Relaxed structures: GeI2 on GaTe

In the stack, the two sheets are strained by up to about 3% to share a cell.

The stack (Ga26Ge12I24Te26), relaxed in r2SCAN+rVV10:
88
Lattice="14.6496 0 0 -7.3248 12.6869 0 0 0 26.2502" pbc="T T F"
Te 8.452 0.326 6.996
Te 4.511 1.301 6.996
Te 0.564 2.279 6.997
Te 11.268 3.256 6.997
Te 7.325 4.229 6.998
Te 3.381 5.205 6.995
Te -0.563 6.183 6.994
Te 10.143 7.156 6.996
Te 6.196 8.13 6.996
Te 2.252 9.107 6.994
Te -1.688 10.084 6.995
Te -5.634 11.059 6.997
Te 5.068 12.036 6.997
Ga -0.001 0 8.255
Ga 10.705 0.982 8.26
Ga 6.765 1.952 8.263
Ga 2.822 2.926 8.259
Ga -1.126 3.909 8.259
Ga 9.577 4.883 8.263
Ga 5.633 5.852 8.263
Ga 1.69 6.83 8.261
Ga -2.253 7.808 8.26
Ga 8.447 8.78 8.258
Ga 4.503 9.757 8.258
Ga 0.565 10.735 8.261
Ga -3.377 11.708 8.258
Ga 14.647 0.002 10.68
Ga 10.702 0.981 10.69
Ga 6.765 1.954 10.695
Ga 2.82 2.928 10.688
Ga -1.131 3.911 10.689
Ga 9.576 4.88 10.695
Ga 5.634 5.849 10.693
Ga 1.69 6.83 10.692
Ga -2.252 7.808 10.69
Ga 8.45 8.778 10.684
Ga 4.502 9.752 10.686
Ga 0.566 10.736 10.691
Ga -3.372 11.712 10.685
Te 0.552 2.277 11.939
Te 6.207 8.128 11.945
Te -5.631 11.066 11.923
Te 5.069 12.024 11.935
Te 8.451 0.322 11.964
Te 4.502 1.309 11.952
Te 11.266 3.249 11.96
Te 7.327 4.23 11.968
Te 3.377 5.205 11.963
Te -0.565 6.183 11.966
Te 10.151 7.163 11.954
Te 2.256 9.102 11.962
Te -1.686 10.092 11.956
I 8.857 2.289 15.741
I -2.124 4.403 15.747
I 5.195 4.397 15.743
I 1.533 6.516 15.741
I 1.527 10.748 15.745
I 5.2 0.157 15.756
I 12.521 0.186 15.772
I 1.549 2.284 15.768
I 8.844 6.508 15.752
I -2.136 8.615 15.75
I 5.178 8.637 15.762
I -5.798 10.734 15.785
Ge 0.307 0.169 17.509
Ge 7.633 0.168 17.5
Ge 3.972 2.288 17.503
Ge 11.297 2.285 17.503
Ge 0.308 4.399 17.501
Ge 7.635 4.397 17.5
Ge -3.352 6.513 17.5
Ge 3.97 6.512 17.5
Ge 0.312 8.629 17.499
Ge 7.638 8.629 17.507
Ge -3.351 10.742 17.505
Ge 3.971 10.737 17.504
I 2.754 0.169 19.249
I -0.91 2.286 19.249
I 2.754 4.398 19.249
I -0.911 6.514 19.247
I -4.576 8.626 19.249
I 2.751 8.629 19.247
I -0.91 10.742 19.249
I 6.413 10.744 19.249
I 10.077 0.174 19.25
I 6.416 2.284 19.252
I 10.075 4.4 19.251
I 6.412 6.513 19.25
